Relaxed structures from a DFT study of these cases:
- an O vacancy with added H near the interface of amorphous HfO2 on amorphous In2O3
- an O vacancy near the interface of amorphous HfO2 on amorphous In2O3

They can include metastable forms and reference structures, such as a clean host or a free molecule. Learned potentials proposed many of the starting structures, and made any amorphous part.

A periodic cell (HHf40In52O157, charge +3), relaxed in r2SCAN:
250
Lattice="11 0 0 0 11 0 0 0 26.2338" pbc="T T T"
O 7.749 3.72 0.009
Hf 7.702 8.133 0.21
Hf 5.742 5.386 0.334
O 9.528 7.155 0.252
O 5.802 9.43 0.297
O 10.978 4.595 0.44
In 1.86 5.657 0.453
O 4.002 6.338 0.474
O 1.014 0.851 0.584
In 9.791 0.243 0.658
O 7.689 0.924 0.759
O 2.692 3.671 1.002
O 2.731 9.69 1.099
In 4.179 8.23 1.26
In 5.69 0.319 1.414
In 0.728 2.912 1.418
O 3.748 1.271 1.607
O 6.639 7.048 1.601
O 8.665 9.38 1.628
In 10.772 8.29 1.832
O 9.864 2.013 1.938
O 1.588 7.192 1.989
In 7.872 2.866 2.061
O 5.618 4.541 2.135
In 2.087 0.155 2.453
O 6.081 1.972 2.687
In 4.194 3.046 2.702
O 0.967 4.724 2.963
O 0.21 10.121 3.035
O 8.187 4.67 3.223
O 1.312 1.944 3.317
O 4.327 7.433 3.298
In 7.502 9.223 3.288
O 5.624 10.174 3.267
In 6.299 6.029 3.46
In 10.121 5.344 3.611
In 2.384 6.379 3.709
O 10.043 7.449 3.691
In 10.255 1.476 3.971
O 8.226 1.984 4.127
O 3.506 4.499 4.16
O 7.108 7.634 4.465
O 2.684 10.538 4.492
In 6.339 0.927 4.615
O 4.341 1.99 4.676
In 1.596 3.57 4.667
In 4.267 9.02 4.753
O 7.923 10.405 4.945
O 10.412 3.444 4.959
In 0.796 9.539 4.983
O 2.268 8 5.155
In 8.136 3.73 5.324
O 6.323 5.069 5.423
O 1.329 5.554 5.606
In 8.903 7.57 5.55
O 10.733 0.45 5.701
O 9.205 5.552 5.738
In 4.779 3.684 5.838
In 3.237 0.826 6.126
O 5.113 10.643 6.129
O 6.702 2.436 6.268
O 1.894 2.535 6.454
O 10.372 8.848 6.451
O 4.604 7.879 6.59
In 9.016 10.542 6.656
In 10.783 4.818 6.888
In 2.648 6.729 6.883
O 4.112 5.164 7.241
In 5.977 6.316 7.194
O 7.596 7.879 7.166
In 0.348 1.576 7.519
O 4.256 2.279 7.516
O 1.895 10.841 7.577
O 9.864 3.117 7.77
In 5.731 9.342 7.788
In 6.096 1.435 7.99
O 7.432 10.769 8.09
O 1.435 4.866 8.249
O 10.143 0.076 8.406
O 1.551 7.61 8.394
In 2.996 3.6 8.509
In 0.438 9.332 8.496
O 7.223 5.131 8.636
O 9.848 5.899 8.656
O 4.736 10.889 9.005
In 8.204 7.21 9.067
O 5.94 7.675 9.071
O 1.563 2.086 9.331
In 2.718 0.274 9.536
In 9.067 3.993 9.496
In 0.692 6.125 9.644
O 9.656 8.768 9.633
O 6.543 2.224 9.879
In 8.656 10.767 9.96
O 4.066 4.236 10.131
In 6.078 4.328 10.189
O 1.412 9.9 10.373
O 9.45 1.86 10.62
In 5.47 0.664 10.942
O 10.646 4.495 10.931
O 6.689 9.953 10.88
In 0.512 2.596 11.044
In 5.66 7.984 11.12
O 7.973 7.383 11.168
O 7.937 4.244 11.346
O 3.591 7.367 11.255
O 3.495 1.036 11.367
O 0.665 7.061 11.441
O 5.81 5.865 11.665
In 9.827 8.238 11.728
In 2.07 8.617 11.874
O 2.032 4.13 11.974
In 3.765 5.367 11.954
O 9.038 10.274 12.032
In 8.092 2.349 12.182
O 6.581 1.074 12.633
In 7.671 5.983 12.675
In 0.386 5.381 12.81
O 0.845 1.673 12.906
In 3.025 2.334 12.965
O 4.62 3.645 13.116
O 5.871 8.528 13.182
O 0.236 9.045 13.195
In 7.192 10.13 13.219
O 9.624 6.664 13.302
O 3.168 9.127 13.544
In 10.345 10.92 13.5
O 9.274 1.747 13.878
O 7.277 3.512 14.042
O 4.053 6.062 14.196
H 7.918 4.193 14.315
O 1.179 4.08 14.414
O 0.992 6.595 14.454
O 3.568 1.094 14.591
O 6.91 5.897 14.61
Hf 4.511 8.119 14.747
O 8.907 9.35 14.708
Hf 0.082 2.538 14.825
Hf 5.314 4.378 14.829
In 2.237 10.457 14.823
Hf 10.538 7.911 14.996
O 6.955 0.331 15.14
O 0.462 0.471 15.217
O 9.549 3.688 15.536
Hf 2.388 5.559 15.537
Hf 7.901 2.162 15.613
O 1.14 8.847 15.728
O 3.514 3.887 15.847
O 6.204 8.399 15.798
O 3.886 9.789 16.039
O 5.879 2.659 16.134
Hf 4.892 0.657 16.166
O 9.342 6.545 16.216
O 3.311 7.231 16.308
Hf 7.214 6.861 16.445
O 9.166 0.942 16.525
Hf 8.143 10.123 16.547
O 0.816 2.419 16.689
O 5.689 5.434 16.714
O 10.143 9.711 17.14
Hf 9.387 4.738 17.272
O 1.681 5.08 17.34
O 7.997 3.237 17.435
Hf 2.258 8.552 17.409
O 6.241 10.736 17.433
Hf 0.049 0.653 17.526
O 3.67 1.24 17.599
Hf 2.534 3.125 17.674
O 7.963 8.394 17.688
O 1.652 10.462 17.837
Hf 6.232 4.046 18
O 0.648 7.515 18.102
O 7.698 5.638 18.208
O 4.373 3.518 18.509
O 10.581 4.462 18.773
O 8.389 10.461 18.847
Hf 9.969 8.633 18.873
O 1.485 1.67 18.988
O 10.044 1.581 19.068
Hf 6.523 9.735 19.134
O 3.217 9.075 19.179
O 5.86 7.866 19.316
Hf 2.942 0.185 19.395
Hf 1.175 5.846 19.362
O 3.107 6.309 19.517
O 2.106 3.915 19.61
O 9.012 7.238 19.92
O 4.97 10.801 19.899
O 6.128 4.5 20.045
Hf 0.21 2.944 20.15
Hf 7.138 6.433 20.217
O 10.512 9.973 20.235
Hf 8.889 0.643 20.464
Hf 4.089 3.704 20.511
Hf 4.016 7.681 20.477
O 7.183 1.846 20.618
O 0.452 7.477 20.582
O 3.666 1.749 20.778
O 7.145 10.271 21.086
O 0.272 4.937 21.16
O 1.939 10.771 21.202
O 8.422 5.155 21.281
O 9.558 2.52 21.374
O 5.467 6.676 21.456
Hf 5.613 0.823 21.566
Hf 0.846 9.126 21.721
Hf 9.883 6.555 21.839
Hf 7.446 3.527 21.864
O 1.073 2.49 21.99
O 3.179 4.737 21.956
O 7.778 7.607 22.011
O 2.766 8.1 21.99
O 5.359 2.9 22.15
O 9.302 0.148 22.397
O 10.002 8.55 22.618
O 4.24 10.953 22.737
Hf 2.45 1.091 22.828
Hf 8.035 9.576 22.895
Hf 1.306 4.461 23.002
O 0.688 6.5 23.139
O 6.438 4.832 23.187
Hf 10.207 1.813 23.32
Hf 6.417 6.854 23.36
O 6.765 0.379 23.542
O 8.194 2.837 23.562
Hf 4.423 4.419 23.609
O 6.137 8.882 23.634
O 0.792 0.623 23.836
O 2.977 2.844 23.805
O 1.156 9.072 23.797
O 9.275 6.287 23.892
O 4.498 6.476 23.868
O 10.757 3.684 24.016
Hf 2.598 7.339 23.96
O 2.482 5.242 24.502
Hf 5.002 10.326 24.543
Hf 10.464 7.897 24.668
O 8.576 9.02 24.791
O 3.117 0.455 24.864
O 3.506 8.918 24.936
O 9.328 1.171 25.059
Hf 7.39 1.798 25.118
In 9.4 4.78 25.35
O 6.888 6.582 25.354
O 4.998 3.853 25.477
Hf 1.744 10.128 25.541
O 5.459 1.112 25.62
O 1.269 7.376 25.577
In 3.535 2.256 25.878
O 10.857 9.51 26.223

A periodic cell (HHf40In52O157, charge +3), relaxed in r2SCAN:
250
Lattice="11 0 0 0 11 0 0 0 26.2338" pbc="T T T"
Hf 7.716 8.146 0.192
Hf 5.646 5.439 0.315
O 9.525 7.155 0.251
O 5.83 9.469 0.253
O 10.981 4.591 0.425
In 1.835 5.68 0.481
O 3.941 6.403 0.503
In 9.817 0.244 0.641
O 1.039 0.837 0.583
O 7.709 0.91 0.749
O 2.7 3.679 1
O 2.77 9.662 1.114
In 4.295 8.268 1.334
In 5.706 0.342 1.388
In 0.74 2.912 1.415
O 3.758 1.273 1.594
O 6.535 7.166 1.616
O 8.672 9.369 1.629
In 10.744 8.309 1.849
O 9.882 2.009 1.921
In 7.892 2.865 2.032
O 1.514 7.18 2.035
O 5.604 4.583 2.108
In 2.102 0.144 2.446
O 6.084 2 2.663
In 4.193 3.06 2.682
O 0.952 4.707 2.957
O 0.206 10.14 3.049
O 8.182 4.682 3.195
O 5.614 10.162 3.224
O 1.322 1.934 3.314
In 7.49 9.205 3.279
O 4.306 7.429 3.352
In 6.292 6.038 3.456
In 10.117 5.359 3.602
In 2.369 6.391 3.733
O 10.004 7.462 3.704
In 10.261 1.461 3.955
O 8.231 1.98 4.094
O 3.5 4.497 4.152
O 7.09 7.634 4.482
O 2.682 10.536 4.494
In 6.337 0.925 4.587
O 4.345 1.988 4.657
In 1.589 3.566 4.658
In 4.261 9.018 4.794
O 7.913 10.406 4.928
O 10.405 3.433 4.958
In 0.791 9.548 4.997
O 2.257 8.01 5.199
In 8.132 3.727 5.289
O 6.322 5.068 5.415
O 1.325 5.558 5.598
In 8.889 7.567 5.57
O 10.721 0.453 5.704
O 9.201 5.546 5.722
In 4.776 3.685 5.821
In 3.239 0.833 6.114
O 5.113 10.634 6.12
O 6.703 2.43 6.237
O 1.891 2.545 6.451
O 10.36 8.855 6.465
O 4.602 7.874 6.633
In 8.999 10.549 6.649
In 10.778 4.815 6.878
In 2.633 6.728 6.916
O 4.111 5.161 7.234
In 5.985 6.304 7.207
O 7.595 7.877 7.191
In 0.348 1.574 7.513
O 4.25 2.28 7.503
O 1.88 10.853 7.571
O 9.883 3.117 7.785
In 5.75 9.324 7.811
In 6.094 1.435 7.961
O 7.428 10.774 8.08
O 1.444 4.92 8.238
O 10.127 0.083 8.413
O 1.561 7.652 8.436
In 2.995 3.624 8.489
In 0.401 9.342 8.508
O 7.209 5.114 8.639
O 9.826 5.91 8.625
O 4.73 10.873 8.979
In 8.195 7.212 9.117
O 5.968 7.649 9.106
O 1.572 2.116 9.325
In 2.72 0.299 9.506
In 9.047 3.993 9.481
In 0.646 6.159 9.637
O 9.646 8.759 9.685
O 6.525 2.217 9.848
In 8.656 10.777 9.978
O 4.042 4.225 10.145
In 6.059 4.32 10.199
O 1.376 9.97 10.387
O 9.463 1.867 10.693
O 6.741 9.908 10.834
In 5.504 0.608 10.892
O 10.638 4.564 10.905
In 0.512 2.677 11.016
O 3.639 7.358 11.22
In 5.737 7.923 11.174
O 7.94 4.223 11.3
O 7.992 7.289 11.259
O 3.522 0.962 11.353
O 0.665 7.119 11.444
O 5.835 5.819 11.726
In 9.791 8.228 11.815
In 2.128 8.632 11.755
O 2.01 4.151 12.014
In 3.769 5.368 11.975
O 9.038 10.29 12.049
In 8.043 2.4 12.262
O 6.574 1.041 12.586
In 0.387 5.442 12.802
In 7.75 5.792 12.777
O 0.892 1.747 12.876
In 3.087 2.295 12.908
O 4.608 3.644 13.094
O 5.752 8.665 13.181
In 7.201 10.148 13.242
In 10.487 0.072 13.28
O 0.144 9.084 13.287
O 9.669 6.621 13.389
O 2.975 8.913 13.613
O 9.335 1.799 13.862
O 7.248 3.537 14.038
O 4.045 6.043 14.193
H 1.697 7.585 14.213
O 1.159 6.782 14.388
O 3.578 1.057 14.542
O 1.07 4.257 14.475
O 6.813 6.036 14.599
O 8.714 9.254 14.709
Hf 0.099 2.588 14.828
Hf 5.433 4.355 14.776
Hf 4.528 8.085 14.761
In 2.237 10.445 14.829
O 6.928 0.384 15.128
Hf 10.396 8.125 15.144
O 0.458 0.481 15.15
Hf 7.911 2.283 15.55
O 9.61 3.682 15.617
Hf 2.461 5.484 15.569
O 3.52 3.825 15.838
O 1.167 8.849 15.755
O 6.164 8.435 15.855
O 3.892 9.791 16.004
Hf 4.903 0.666 16.14
O 5.888 2.674 16.156
O 9.33 6.588 16.256
O 3.31 7.208 16.328
Hf 7.183 6.876 16.446
O 9.158 0.925 16.482
Hf 8.064 10.17 16.511
O 0.854 2.382 16.669
O 5.681 5.417 16.691
O 10.073 9.529 16.925
Hf 9.382 4.767 17.298
O 8.002 3.262 17.434
O 1.716 5.057 17.362
Hf 2.245 8.514 17.438
O 6.216 10.758 17.444
Hf 0.033 0.665 17.469
O 3.654 1.204 17.583
Hf 2.557 3.097 17.69
O 7.883 8.416 17.726
O 1.57 10.42 17.866
Hf 6.226 4.042 17.986
O 0.625 7.498 18.121
O 7.667 5.654 18.213
O 4.384 3.483 18.52
O 10.595 4.453 18.777
Hf 9.896 8.628 18.805
O 8.444 10.458 18.774
O 10.064 1.568 19.037
O 1.495 1.666 18.972
Hf 6.547 9.714 19.113
O 3.2 9.065 19.189
O 5.851 7.864 19.345
Hf 2.936 0.167 19.388
Hf 1.186 5.833 19.388
O 3.117 6.314 19.517
O 2.123 3.902 19.629
O 9.045 7.21 19.894
O 4.969 10.757 19.9
O 6.13 4.491 20.048
Hf 0.227 2.929 20.144
Hf 7.141 6.421 20.217
O 10.491 9.917 20.2
Hf 8.911 0.625 20.436
Hf 4.1 3.685 20.519
Hf 4.028 7.675 20.494
O 7.193 1.821 20.597
O 0.499 7.424 20.636
O 3.675 1.724 20.766
O 7.19 10.251 21.038
O 0.281 4.909 21.174
O 1.927 10.76 21.193
O 9.571 2.493 21.345
O 8.429 5.139 21.272
Hf 5.621 0.798 21.546
O 5.476 6.657 21.479
Hf 0.845 9.106 21.712
Hf 7.452 3.505 21.842
Hf 9.896 6.534 21.839
O 1.082 2.469 21.989
O 3.192 4.729 21.963
O 7.794 7.593 21.986
O 2.781 8.079 22.012
O 5.367 2.875 22.141
O 9.325 0.125 22.368
O 10.011 8.53 22.615
O 4.246 10.938 22.722
Hf 2.457 1.067 22.826
Hf 8.046 9.562 22.873
Hf 1.316 4.442 23.017
O 6.455 4.799 23.19
O 0.663 6.464 23.188
Hf 10.222 1.787 23.299
Hf 6.465 6.821 23.367
O 6.777 0.345 23.504
O 8.208 2.799 23.527
Hf 4.437 4.404 23.607
O 6.155 8.852 23.618
O 0.803 0.602 23.83
O 2.983 2.829 23.805
O 1.163 9.05 23.792
O 9.233 6.282 23.885
O 4.543 6.447 23.921
O 10.758 3.659 24.01
Hf 2.623 7.323 23.975
O 2.495 5.233 24.507
Hf 5.022 10.313 24.526
Hf 10.476 7.881 24.664
O 8.585 9.015 24.778
O 3.129 0.431 24.865
O 3.528 8.91 24.913
O 9.342 1.133 25.032
Hf 7.416 1.783 25.101
In 9.404 4.761 25.329
O 6.897 6.566 25.387
O 4.981 3.868 25.493
Hf 1.775 10.084 25.55
O 5.475 1.125 25.584
O 1.289 7.396 25.588
In 3.529 2.244 25.871
O 7.797 3.656 26.206
O 10.869 9.502 26.223

A periodic cell (HHf40In52O157, charge +3), relaxed in r2SCAN:
250
Lattice="11 0 0 0 11 0 0 0 26.2338" pbc="T T T"
O 7.754 3.71 0.001
O 9.522 7.148 0.25
Hf 7.703 8.137 0.2
Hf 5.713 5.394 0.326
O 5.815 9.445 0.275
O 10.982 4.588 0.43
In 1.853 5.663 0.455
O 3.984 6.354 0.479
O 1.02 0.831 0.586
In 9.795 0.238 0.651
O 7.688 0.919 0.752
O 2.691 3.669 0.998
O 2.756 9.66 1.113
In 4.248 8.232 1.295
In 5.688 0.322 1.405
In 0.728 2.905 1.418
O 3.742 1.263 1.599
O 6.583 7.096 1.604
O 8.662 9.37 1.624
In 10.751 8.284 1.84
O 9.863 2.006 1.929
O 1.544 7.167 2.005
In 7.869 2.858 2.051
O 5.606 4.545 2.122
In 2.088 0.136 2.453
O 6.072 1.971 2.681
In 4.185 3.04 2.694
O 0.947 4.696 2.96
O 0.204 10.109 3.034
O 8.172 4.666 3.209
O 5.604 10.149 3.239
O 1.304 1.924 3.313
O 4.311 7.41 3.322
In 7.485 9.2 3.277
In 6.277 6.024 3.458
In 10.108 5.334 3.607
In 2.365 6.366 3.715
O 10.013 7.437 3.693
In 10.243 1.46 3.961
O 8.214 1.974 4.113
O 3.492 4.483 4.152
O 7.088 7.622 4.468
O 2.671 10.518 4.488
In 6.324 0.909 4.606
O 4.327 1.972 4.665
In 1.585 3.55 4.661
In 4.254 9.002 4.771
O 7.913 10.398 4.919
O 10.399 3.423 4.963
In 0.782 9.524 4.985
O 2.251 7.986 5.167
In 8.11 3.717 5.305
O 6.301 5.054 5.413
O 1.313 5.539 5.596
In 8.883 7.55 5.556
O 10.712 0.428 5.689
O 9.185 5.53 5.728
In 4.761 3.664 5.832
In 3.228 0.804 6.12
O 5.101 10.617 6.117
O 6.681 2.421 6.256
O 1.878 2.512 6.444
O 10.353 8.829 6.449
O 4.583 7.862 6.608
In 8.993 10.523 6.642
In 10.767 4.789 6.872
In 2.623 6.712 6.892
O 4.086 5.141 7.231
In 5.953 6.293 7.192
O 7.576 7.864 7.169
In 0.334 1.539 7.496
O 4.232 2.258 7.51
O 1.87 10.813 7.561
O 9.861 3.086 7.779
In 5.729 9.309 7.809
In 6.072 1.416 7.981
O 7.408 10.761 8.05
O 1.411 4.848 8.235
O 10.122 0.049 8.4
O 1.532 7.589 8.413
In 2.973 3.585 8.501
In 0.403 9.301 8.499
O 7.185 5.081 8.609
O 9.822 5.888 8.622
O 4.699 10.845 8.978
In 8.178 7.185 9.074
O 5.93 7.608 9.075
O 1.542 2.063 9.317
In 8.997 4 9.439
In 2.692 0.245 9.517
In 0.658 6.085 9.646
O 9.623 8.737 9.638
O 6.469 2.18 9.884
In 8.624 10.738 9.955
O 4.029 4.236 10.128
In 6.034 4.301 10.183
O 1.36 9.91 10.38
O 9.361 1.778 10.65
O 6.732 9.879 10.736
In 5.478 0.543 10.915
In 0.36 2.575 10.936
O 10.565 4.49 10.907
In 5.749 7.933 11.147
O 7.978 7.244 11.199
O 3.506 0.979 11.343
O 7.9 4.18 11.268
O 3.635 7.434 11.308
O 0.666 7.053 11.431
O 5.821 5.821 11.7
In 9.784 8.183 11.722
O 1.989 4.225 11.83
In 3.756 5.429 11.942
In 2.05 8.632 11.875
O 9.007 10.224 12.053
In 7.98 2.35 12.226
O 6.547 0.955 12.621
In 2.962 2.442 12.713
In 7.73 5.758 12.736
O 0.848 1.698 12.78
In 0.398 5.366 12.794
O 4.544 3.692 13.093
O 5.837 8.64 13.165
O 0.18 9.027 13.17
In 10.455 0.006 13.29
O 9.641 6.605 13.301
In 7.262 10.118 13.348
O 3.09 9.226 13.554
O 9.322 1.799 13.816
O 7.233 3.557 13.972
O 4.049 6.099 14.188
O 1.296 4.037 14.328
O 0.991 6.55 14.478
O 6.852 6.037 14.587
O 3.443 1.431 14.657
Hf 5.436 4.405 14.748
Hf 4.506 8.171 14.687
Hf 0.12 2.561 14.791
O 8.843 9.306 14.788
Hf 10.51 7.893 14.933
In 2.224 10.499 14.932
O 0.451 0.483 15.099
H 3.32 2.306 15.138
O 7.021 0.434 15.175
Hf 7.956 2.351 15.5
O 9.68 3.757 15.547
Hf 2.443 5.563 15.508
O 1.078 8.842 15.725
O 3.514 3.824 15.822
O 6.108 8.437 15.843
O 4.026 9.979 15.847
O 5.918 2.732 16.127
Hf 5.046 0.701 16.229
O 9.324 6.608 16.202
O 3.266 7.333 16.275
Hf 7.185 6.932 16.421
O 9.242 1.07 16.477
O 0.928 2.396 16.62
Hf 8.231 10.262 16.57
O 5.671 5.464 16.665
O 10.19 9.822 17.197
Hf 9.408 4.818 17.25
O 1.742 5.112 17.338
O 8.023 3.338 17.369
Hf 2.132 8.511 17.427
Hf 0.076 0.714 17.516
O 6.3 10.809 17.48
O 3.758 1.276 17.618
Hf 2.559 3.164 17.688
O 7.967 8.482 17.679
O 1.745 10.517 17.678
Hf 6.241 4.105 17.957
O 0.556 7.497 18.119
O 7.673 5.706 18.194
O 4.384 3.591 18.501
O 10.605 4.473 18.748
Hf 9.92 8.678 18.881
O 8.418 10.501 18.863
O 1.502 1.676 18.969
O 10.066 1.595 19.076
Hf 6.568 9.716 19.135
O 3.13 9.08 19.161
O 5.859 7.864 19.292
Hf 2.964 0.186 19.352
Hf 1.171 5.85 19.387
O 3.093 6.352 19.511
O 2.116 3.926 19.624
O 8.993 7.269 19.928
O 4.965 10.715 19.909
O 6.15 4.503 20.043
Hf 0.223 2.957 20.15
Hf 7.131 6.434 20.221
O 10.527 9.984 20.248
Hf 8.905 0.665 20.479
Hf 4.118 3.707 20.508
Hf 4.017 7.721 20.458
O 7.187 1.841 20.618
O 0.458 7.474 20.606
O 3.721 1.741 20.714
O 7.164 10.261 21.078
O 0.271 4.939 21.16
O 1.956 10.785 21.185
O 8.432 5.161 21.273
O 9.567 2.534 21.375
Hf 5.614 0.81 21.548
O 5.459 6.705 21.451
Hf 0.861 9.137 21.721
Hf 9.88 6.567 21.846
Hf 7.45 3.532 21.855
O 1.09 2.494 21.98
O 3.19 4.731 21.951
O 7.783 7.605 22.024
O 2.778 8.109 21.989
O 5.362 2.894 22.148
O 9.301 0.157 22.406
O 10.008 8.56 22.624
O 4.242 10.969 22.734
Hf 2.442 1.083 22.828
Hf 8.038 9.579 22.898
Hf 1.312 4.463 23.003
O 0.691 6.498 23.147
O 6.437 4.837 23.167
Hf 10.208 1.819 23.325
Hf 6.413 6.857 23.362
O 6.768 0.376 23.533
O 8.191 2.84 23.556
Hf 4.426 4.411 23.603
O 6.14 8.884 23.632
O 0.786 0.624 23.822
O 2.979 2.838 23.802
O 1.166 9.074 23.796
O 9.278 6.292 23.895
O 4.502 6.467 23.876
O 10.76 3.689 24.011
Hf 2.606 7.339 23.957
O 2.485 5.239 24.5
Hf 5.004 10.33 24.538
Hf 10.472 7.901 24.669
O 8.58 9.026 24.795
O 3.108 0.442 24.867
O 3.52 8.915 24.923
O 9.331 1.177 25.059
Hf 7.39 1.8 25.112
In 9.399 4.782 25.35
O 6.888 6.575 25.359
O 4.994 3.856 25.475
O 5.455 1.121 25.609
O 1.282 7.393 25.579
Hf 1.764 10.094 25.563
In 3.526 2.25 25.873
O 10.859 9.501 26.223

A periodic cell (HHf40In52O157, charge +3), relaxed in HSE06:
250
Lattice="11 0 0 0 11 0 0 0 26.2338" pbc="T T T"
O 7.79 3.676 0.011
O 10.848 9.507 0.007
Hf 7.7 8.13 0.227
Hf 5.681 5.431 0.343
O 9.514 7.169 0.28
O 5.772 9.444 0.307
O 10.98 4.565 0.431
In 1.834 5.649 0.459
O 3.956 6.38 0.485
O 0.999 0.844 0.604
In 9.787 0.239 0.668
O 7.687 0.908 0.767
O 2.677 3.664 1.004
O 2.72 9.684 1.113
In 4.186 8.252 1.296
In 5.683 0.331 1.421
In 0.721 2.9 1.436
O 3.74 1.278 1.622
O 6.586 7.059 1.594
O 8.642 9.372 1.652
In 10.761 8.276 1.852
O 9.859 1.99 1.96
O 1.548 7.148 2.006
In 7.88 2.856 2.058
O 5.583 4.573 2.139
In 2.073 0.148 2.46
O 6.08 1.989 2.678
In 4.195 3.053 2.701
O 0.934 4.693 2.974
O 0.232 10.069 3.04
O 8.181 4.669 3.214
O 1.288 1.927 3.326
O 4.304 7.463 3.32
In 7.492 9.258 3.314
O 5.622 10.193 3.267
In 6.302 6.042 3.455
In 10.11 5.331 3.621
In 2.367 6.376 3.719
O 10.045 7.415 3.705
In 10.235 1.507 4.003
O 8.211 2.013 4.131
O 3.479 4.494 4.152
O 7.146 7.631 4.437
O 2.668 10.533 4.505
In 6.322 0.945 4.614
O 4.339 2.006 4.674
In 1.588 3.559 4.663
In 4.245 9.029 4.783
O 7.906 10.448 4.944
O 10.406 3.444 4.983
In 0.788 9.533 4.987
O 2.255 7.991 5.169
In 8.089 3.753 5.3
O 6.293 5.086 5.412
O 1.327 5.54 5.612
In 8.906 7.538 5.558
O 10.707 0.44 5.697
In 4.758 3.696 5.834
O 9.195 5.525 5.751
In 3.233 0.829 6.12
O 5.092 10.642 6.124
O 6.675 2.457 6.26
O 1.869 2.503 6.431
O 10.352 8.846 6.432
O 4.601 7.891 6.613
In 9.004 10.528 6.651
In 10.786 4.778 6.877
In 2.634 6.727 6.884
O 4.095 5.174 7.226
In 5.959 6.316 7.207
O 7.594 7.847 7.166
In 0.353 1.535 7.519
O 4.235 2.291 7.504
O 1.882 10.833 7.579
O 9.91 3.093 7.819
In 5.738 9.332 7.818
In 6.072 1.428 7.965
O 7.419 10.777 8.046
O 1.424 4.848 8.252
O 10.133 0.04 8.405
O 1.524 7.594 8.385
In 2.99 3.6 8.517
In 0.427 9.318 8.509
O 7.204 5.109 8.623
O 9.836 5.892 8.634
O 4.717 10.869 8.967
In 8.193 7.195 9.071
O 5.95 7.638 9.082
O 1.574 2.067 9.332
In 2.722 0.256 9.523
In 9.049 4.018 9.455
In 0.665 6.107 9.628
O 9.653 8.735 9.648
O 6.478 2.192 9.854
In 8.643 10.73 9.968
O 4.07 4.267 10.107
In 6.072 4.298 10.176
O 1.433 9.88 10.366
O 9.429 1.756 10.685
O 6.746 9.879 10.717
In 5.52 0.553 10.895
O 10.62 4.488 10.916
In 0.437 2.589 10.975
O 8.002 7.246 11.191
In 5.762 7.911 11.159
O 3.557 0.977 11.333
O 7.942 4.165 11.26
O 3.661 7.378 11.334
O 0.695 7.042 11.424
O 5.856 5.79 11.717
In 9.806 8.18 11.724
O 2.031 4.143 11.902
In 3.782 5.366 11.943
In 2.087 8.601 11.859
O 9.013 10.203 12.068
In 8.043 2.341 12.222
O 6.611 0.955 12.581
In 7.785 5.761 12.706
O 0.867 1.671 12.807
In 3.032 2.328 12.814
In 0.442 5.364 12.792
O 4.556 3.666 13.124
O 5.825 8.653 13.158
O 0.182 9.025 13.165
In 10.456 0 13.296
O 9.682 6.593 13.284
In 7.256 10.115 13.346
O 3.093 9.199 13.542
O 9.331 1.779 13.834
O 7.277 3.545 13.959
O 4.058 6.065 14.201
O 1.254 4.058 14.373
O 1.011 6.568 14.485
O 6.913 6.033 14.557
O 3.482 1.304 14.657
Hf 5.535 4.427 14.698
Hf 4.481 8.152 14.693
Hf 0.117 2.538 14.81
O 8.828 9.278 14.799
Hf 10.519 7.917 14.936
In 2.242 10.534 14.855
O 0.439 0.469 15.111
O 6.984 0.41 15.164
H 3.393 2.899 15.3
Hf 7.938 2.315 15.504
Hf 2.421 5.572 15.497
O 9.662 3.714 15.573
O 1.08 8.879 15.709
O 3.504 3.745 15.8
O 6.091 8.407 15.821
O 3.915 9.889 15.96
O 5.901 2.729 16.094
Hf 4.938 0.696 16.183
O 9.334 6.588 16.21
O 3.248 7.298 16.258
Hf 7.198 6.931 16.408
O 9.205 1.043 16.488
O 0.9 2.376 16.648
O 5.671 5.442 16.607
Hf 8.187 10.243 16.575
Hf 9.383 4.793 17.249
O 10.156 9.802 17.21
O 1.799 5.07 17.338
O 7.985 3.323 17.37
Hf 2.178 8.575 17.384
O 6.245 10.78 17.449
Hf 0.033 0.697 17.534
O 3.717 1.269 17.638
O 7.944 8.466 17.675
Hf 2.5 3.103 17.772
O 1.68 10.517 17.781
Hf 6.208 4.098 17.936
O 0.615 7.515 18.106
O 7.639 5.697 18.172
O 4.35 3.598 18.495
O 10.612 4.48 18.728
Hf 9.941 8.652 18.887
O 8.38 10.505 18.858
O 1.474 1.682 19.007
O 10.043 1.599 19.091
Hf 6.533 9.731 19.122
O 3.156 9.07 19.156
O 5.846 7.874 19.32
Hf 2.944 0.175 19.391
Hf 1.176 5.859 19.371
O 3.097 6.319 19.56
O 2.091 3.921 19.653
O 8.971 7.261 19.924
O 4.949 10.729 19.932
O 6.13 4.503 20.023
Hf 0.187 2.969 20.173
Hf 7.113 6.433 20.22
O 10.499 9.974 20.254
Hf 8.883 0.651 20.485
Hf 4.112 3.721 20.514
Hf 4.004 7.716 20.475
O 7.177 1.844 20.647
O 0.419 7.482 20.584
O 3.704 1.751 20.731
O 7.151 10.269 21.083
O 0.248 4.942 21.154
O 1.938 10.776 21.207
O 8.407 5.16 21.28
O 9.553 2.52 21.392
O 5.448 6.695 21.457
Hf 5.606 0.813 21.561
Hf 0.836 9.127 21.735
Hf 7.43 3.534 21.878
Hf 9.86 6.566 21.85
O 1.071 2.495 21.993
O 3.177 4.718 21.966
O 7.769 7.594 22.041
O 2.749 8.115 21.993
O 5.351 2.907 22.147
O 9.29 0.146 22.412
O 9.99 8.546 22.634
Hf 2.44 1.099 22.837
O 4.231 10.989 22.755
Hf 8.015 9.577 22.907
Hf 1.299 4.468 23
O 0.695 6.503 23.116
O 6.417 4.841 23.182
Hf 10.197 1.805 23.334
Hf 6.381 6.864 23.369
O 6.754 0.368 23.551
O 8.181 2.827 23.568
Hf 4.406 4.415 23.62
O 6.114 8.89 23.63
O 0.79 0.622 23.836
O 2.975 2.841 23.82
O 1.131 9.067 23.814
O 9.304 6.269 23.92
O 4.473 6.472 23.88
O 10.753 3.676 24.008
Hf 2.573 7.342 23.967
O 2.466 5.239 24.498
Hf 4.986 10.332 24.556
Hf 10.448 7.898 24.686
O 8.555 9.006 24.8
O 3.106 0.465 24.887
O 3.479 8.936 24.924
O 9.329 1.161 25.07
Hf 7.394 1.788 25.132
In 9.409 4.744 25.346
O 6.863 6.589 25.361
O 4.985 3.871 25.493
O 5.455 1.121 25.63
O 1.246 7.355 25.578
Hf 1.736 10.132 25.556
In 3.536 2.261 25.891
